Relaxed structures from a DFT study of these cases:
- the reaction O-H* + Ru(EtCp)2 → O-Ru(EtCp)* + EtCpH (Ru(EtCp)2 = bis(ethylcyclopentadienyl)ruthenium) on amorphous Al2O3 with 7.2 OH per nm²
- bis(ethylcyclopentadienyl)ruthenium adsorbed on amorphous Al2O3 with 7.2 OH per nm²

They can include metastable forms and reference structures, such as a clean host or a free molecule. Learned potentials proposed many of the starting structures, and made any amorphous part.

A slab (Al36C7H22O61Ru), relaxed in r2SCAN+rVV10 with the first 52 atoms held:
127
Lattice="10.3634 0 0 -0.0736 10.699 0 0 0 35" pbc="T T F"
H 0.559 4.656 6
H 9.607 0.713 6.198
H 5.632 10.403 6.731
O 0.467 5.129 6.828
O 9.748 10.666 6.761
H 9.216 6.821 7.071
O 5.081 10.394 7.52
H 5.85 3.325 7.611
H 1.074 0.032 7.696
O 8.667 6.339 7.703
O 9.895 2.857 7.856
O 7.309 9.059 7.923
O 7.394 1.112 8.008
O 5.21 2.731 8.013
O 2.407 3.369 8.13
Al 9.449 4.684 8.081
Al 1.776 5.05 8.104
O 2.843 6.349 8.106
Al 8.641 10.293 8.097
O 1.708 0.529 8.281
Al 1.059 2.227 8.485
Al 5.694 1.061 8.626
O 7.882 4.029 8.639
O 9.609 8.793 8.656
Al 8.473 2.212 8.85
Al 5.698 9.097 8.78
Al 8.071 7.672 8.858
O 3.776 9.044 9.201
Al 3.864 3.176 9.336
O 0.419 4.942 9.326
O 9.387 0.712 9.424
Al 3.141 7.388 9.432
O 4.031 1.361 9.509
O 6.329 7.542 9.528
Al 2.936 10.63 9.5
O 5.972 10.427 9.972
Al 6.879 4.149 10.114
O 0.801 2.328 10.245
O 5.134 4.168 10.174
Al 10.305 8.272 10.16
O 1.593 7.613 10.329
O 9.011 7.104 10.36
O 7.605 2.534 10.503
O 2.728 4.054 10.619
Al 0.226 0.58 10.739
O 4.096 6.629 10.674
Al 0.954 4.024 10.782
O 1.936 10.629 10.955
O 7.274 5.504 11.122
Al 5.875 6.843 11.183
O 9.971 9.604 11.252
Al 4.009 4.947 11.604
Al 5.885 10.13 11.643
Al 8.893 5.935 11.697
O 10.053 4.562 11.939
Al 8.024 1.821 12.084
Al 1.994 7.275 12.084
O 9.736 1.311 12.214
O 6.364 8.45 12.187
O 4.387 10.546 12.506
O 6.864 0.586 12.579
O 2.488 5.656 12.572
O 5.236 5.953 12.621
O 0.279 7.425 12.66
Al 2.548 10.411 12.696
O 4.536 3.523 12.757
Al 10.1 9.126 12.897
O 2.736 8.547 13.067
O 7.663 3.15 13.158
O 2.346 1.417 13.369
O 8.611 5.93 13.507
O 0.871 10.241 13.535
Al 0.373 1.214 13.741
Al 6.044 3.367 13.737
Al 9.669 4.355 13.806
Al 3.498 2.606 13.862
Al 7.068 8.497 13.865
O 8.815 8.599 13.937
Al 5.349 0.226 14.037
O 0.352 2.949 14.203
Al 2.261 5.372 14.315
Al 5.12 6.148 14.325
O 0.543 5.522 14.538
Al 9.953 7.044 14.452
O 5.114 1.929 14.568
H 1.228 3.261 14.605
O 2.688 3.786 14.82
O 6.485 7.142 14.802
O 6.603 9.969 14.755
O 6.048 4.717 14.903
O 3.49 6.588 14.884
Al 2.838 8.353 14.938
O 3.882 10.004 14.921
O 9.4 0.966 14.969
Al 7.644 5.642 15.088
O 0.972 8.06 15.166
O 8.645 4.146 15.34
Al 8.038 0.033 15.658
Al 8.927 2.494 15.942
O 8.847 6.757 15.942
H 3.904 10.106 15.889
H 0.8 8.416 16.046
O 7.386 1.592 16.227
H 8.555 7.61 16.327
O 2.984 8.608 16.7
Ru 5.502 2.208 16.797
O 8.438 9.46 16.756
H 3.804 4.485 17.051
H 2.639 2.079 17.297
O 9.999 2.498 17.291
H 2.965 7.845 17.277
C 4.193 3.651 17.615
H 8.893 9.713 17.561
C 3.586 2.373 17.728
H 10.265 3.335 17.669
H 5.804 9.845 17.878
H 3.369 10.385 18.187
C 5.446 3.614 18.331
H 6.153 4.428 18.412
C 4.467 1.519 18.489
C 4.193 0.102 18.863
C 5.607 2.309 18.886
C 5.348 9.899 18.87
H 5.074 8.885 19.164
H 6.457 1.964 19.455
H 6.11 10.255 19.567
H 3.736 0.108 19.862

A slab (Al36C7H22O61Ru), relaxed in r2SCAN+rVV10 with the first 52 atoms held:
127
Lattice="10.3634 0 0 -0.0736 10.699 0 0 0 35" pbc="T T F"
H 0.559 4.656 6
H 9.607 0.713 6.198
H 5.632 10.403 6.731
O 0.467 5.129 6.828
O 9.748 10.666 6.761
H 9.216 6.821 7.071
O 5.081 10.394 7.52
H 5.85 3.325 7.611
H 1.074 0.032 7.696
O 8.667 6.339 7.703
O 9.895 2.857 7.856
O 7.309 9.059 7.923
O 7.394 1.112 8.008
O 5.21 2.731 8.013
O 2.407 3.369 8.13
Al 9.449 4.684 8.081
Al 1.776 5.05 8.104
O 2.843 6.349 8.106
Al 8.641 10.293 8.097
O 1.708 0.529 8.281
Al 1.059 2.227 8.485
Al 5.694 1.061 8.626
O 7.882 4.029 8.639
O 9.609 8.793 8.656
Al 8.473 2.212 8.85
Al 5.698 9.097 8.78
Al 8.071 7.672 8.858
O 3.776 9.044 9.201
Al 3.864 3.176 9.336
O 0.419 4.942 9.326
O 9.387 0.712 9.424
Al 3.141 7.388 9.432
O 4.031 1.361 9.509
O 6.329 7.542 9.528
Al 2.936 10.63 9.5
O 5.972 10.427 9.972
Al 6.879 4.149 10.114
O 0.801 2.328 10.245
O 5.134 4.168 10.174
Al 10.305 8.272 10.16
O 1.593 7.613 10.329
O 9.011 7.104 10.36
O 7.605 2.534 10.503
O 2.728 4.054 10.619
Al 0.226 0.58 10.739
O 4.096 6.629 10.674
Al 0.954 4.024 10.782
O 1.936 10.629 10.955
O 7.274 5.504 11.122
Al 5.875 6.843 11.183
O 9.971 9.604 11.252
Al 4.009 4.947 11.604
Al 5.886 10.129 11.642
Al 8.894 5.935 11.698
O 10.054 4.562 11.939
Al 8.023 1.821 12.084
Al 1.993 7.275 12.084
O 9.736 1.312 12.213
O 6.364 8.45 12.187
O 4.388 10.546 12.504
O 6.864 0.586 12.579
O 2.487 5.656 12.572
O 5.235 5.953 12.622
O 0.276 7.425 12.659
Al 2.548 10.411 12.697
O 4.535 3.523 12.756
Al 10.1 9.126 12.897
O 2.734 8.546 13.069
O 7.661 3.151 13.157
O 2.345 1.417 13.367
O 8.61 5.93 13.508
O 0.871 10.241 13.536
Al 0.374 1.215 13.738
Al 6.042 3.369 13.736
Al 9.669 4.356 13.807
Al 3.498 2.606 13.861
Al 7.068 8.497 13.865
O 8.815 8.601 13.94
Al 5.349 0.228 14.036
O 0.352 2.949 14.203
Al 2.261 5.37 14.314
Al 5.117 6.148 14.326
O 0.543 5.523 14.539
Al 9.952 7.044 14.453
O 5.115 1.929 14.567
H 1.227 3.261 14.606
O 2.689 3.785 14.82
O 6.484 7.142 14.802
O 6.602 9.97 14.754
O 6.046 4.717 14.904
O 3.486 6.588 14.883
Al 2.837 8.354 14.94
O 3.878 10.01 14.918
O 9.399 0.966 14.964
Al 7.642 5.64 15.088
O 0.968 8.063 15.17
O 8.644 4.145 15.34
Al 8.041 0.03 15.655
Al 8.929 2.492 15.941
O 8.845 6.755 15.942
H 3.893 10.122 15.884
H 0.768 8.467 16.023
O 7.39 1.587 16.23
H 8.556 7.608 16.329
O 3 8.615 16.697
O 8.454 9.456 16.748
Ru 5.507 2.21 16.797
H 3.777 4.466 17.051
H 2.645 2.045 17.304
O 10.001 2.495 17.29
H 2.91 7.864 17.283
C 4.178 3.639 17.616
H 8.828 9.713 17.593
C 3.591 2.353 17.732
H 10.273 3.332 17.665
H 5.788 9.833 17.8
H 3.381 10.375 18.229
C 5.434 3.62 18.327
H 6.13 4.444 18.403
C 4.485 1.512 18.491
C 5.392 9.894 18.817
C 4.234 0.092 18.873
C 5.616 2.318 18.884
H 5.139 8.88 19.132
H 6.471 1.986 19.453
H 6.191 10.258 19.466
H 3.825 0.093 19.892

A slab (Al36C14H32O61Ru), relaxed in r2SCAN+rVV10 with the first 52 atoms held:
144
Lattice="10.3634 0 0 -0.0736 10.699 0 0 0 35" pbc="T T F"
H 0.559 4.656 6
H 9.607 0.713 6.199
H 5.632 10.403 6.731
O 0.467 5.129 6.829
O 9.748 10.666 6.761
H 9.216 6.821 7.071
O 5.081 10.394 7.52
H 5.85 3.325 7.611
H 1.074 0.032 7.696
O 8.667 6.339 7.703
O 9.895 2.857 7.856
O 7.309 9.059 7.923
O 7.394 1.112 8.008
O 5.21 2.731 8.013
O 2.407 3.369 8.13
Al 9.449 4.684 8.081
Al 1.776 5.05 8.104
O 2.843 6.349 8.106
Al 8.641 10.293 8.097
O 1.708 0.529 8.281
Al 1.059 2.227 8.485
Al 5.694 1.061 8.626
O 7.882 4.029 8.639
O 9.609 8.793 8.656
Al 8.473 2.212 8.85
Al 5.698 9.097 8.78
Al 8.071 7.672 8.858
O 3.776 9.044 9.201
Al 3.864 3.176 9.336
O 0.419 4.942 9.326
O 9.387 0.712 9.424
Al 3.141 7.388 9.432
O 4.031 1.361 9.509
O 6.329 7.542 9.528
Al 2.936 10.63 9.5
O 5.972 10.427 9.972
Al 6.879 4.149 10.114
O 0.801 2.328 10.245
O 5.134 4.168 10.174
Al 10.305 8.272 10.16
O 1.593 7.613 10.329
O 9.011 7.104 10.36
O 7.605 2.534 10.503
O 2.728 4.054 10.619
Al 0.226 0.58 10.739
O 4.096 6.629 10.674
Al 0.954 4.024 10.781
O 1.936 10.629 10.955
O 7.274 5.504 11.122
Al 5.875 6.843 11.183
O 9.971 9.604 11.252
Al 4.009 4.947 11.604
Al 5.889 10.119 11.641
Al 8.891 5.934 11.701
O 10.053 4.546 11.952
Al 8.015 1.816 12.088
Al 1.988 7.268 12.083
O 9.743 1.326 12.212
O 6.371 8.447 12.194
O 4.387 10.529 12.496
O 6.892 0.549 12.574
O 2.473 5.648 12.565
O 5.235 5.972 12.62
O 0.267 7.42 12.663
Al 2.551 10.394 12.693
O 4.509 3.575 12.773
Al 10.091 9.121 12.897
O 2.733 8.53 13.068
O 7.636 3.126 13.178
O 2.309 1.422 13.336
O 8.609 5.925 13.511
O 0.874 10.223 13.535
Al 0.388 1.2 13.717
Al 3.496 2.586 13.835
Al 6.014 3.335 13.778
Al 9.664 4.357 13.807
Al 7.061 8.506 13.875
Al 5.341 0.23 14.038
O 8.812 8.61 13.957
O 0.298 2.912 14.336
Al 2.262 5.35 14.305
Al 5.128 6.138 14.324
O 5.08 1.909 14.477
O 0.544 5.509 14.534
Al 9.955 7.037 14.459
H 1.24 3.248 14.647
O 2.619 3.736 14.803
O 6.485 7.145 14.808
O 6.61 9.99 14.788
O 9.395 0.918 14.935
O 6.045 4.714 14.917
O 3.489 6.556 14.876
Al 2.851 8.329 14.94
O 3.87 9.982 14.902
Al 7.639 5.628 15.096
O 0.98 8.043 15.18
O 8.651 4.137 15.343
Al 8.02 10.667 15.667
Al 9.149 2.512 15.872
O 8.851 6.742 15.943
H 3.895 10.142 15.86
H 0.813 8.383 16.068
H 8.56 7.591 16.339
O 7.603 1.575 16.371
H 2.735 1.564 16.673
O 3.03 8.553 16.704
O 8.456 9.415 16.79
H 6.872 1.822 16.952
C 3.623 1.66 17.284
O 10.136 2.487 17.284
H 3.977 3.866 17.286
H 2.945 7.779 17.26
H 0.498 3.106 17.376
H 9.008 9.64 17.542
C 4.269 2.885 17.628
C 4.341 0.585 17.904
H 4.003 10.235 17.852
H 1.409 10.225 18.151
C 5.38 2.572 18.474
C 5.431 1.143 18.656
H 5.959 9.085 18.719
H 10.342 0.149 18.828
H 7.425 0.436 18.868
H 6.064 3.282 18.917
H 0.24 9.095 18.855
C 0.684 10.091 18.956
C 6.477 0.388 19.421
Ru 3.539 1.898 19.433
H 0.649 2.261 19.472
C 6.045 9.628 19.663
C 1.489 2.132 20.14
H 5.093 9.544 20.192
H 6.813 9.135 20.261
C 1.356 10.22 20.32
H 6.659 0.901 20.37
H 2.152 9.474 20.411
H 2.159 4.233 20.53
C 2.005 0.875 20.594
C 2.295 3.175 20.691
H 0.628 9.987 21.106
C 3.131 1.158 21.436
C 3.311 2.573 21.495
H 3.736 0.419 21.941
H 4.076 3.094 22.049
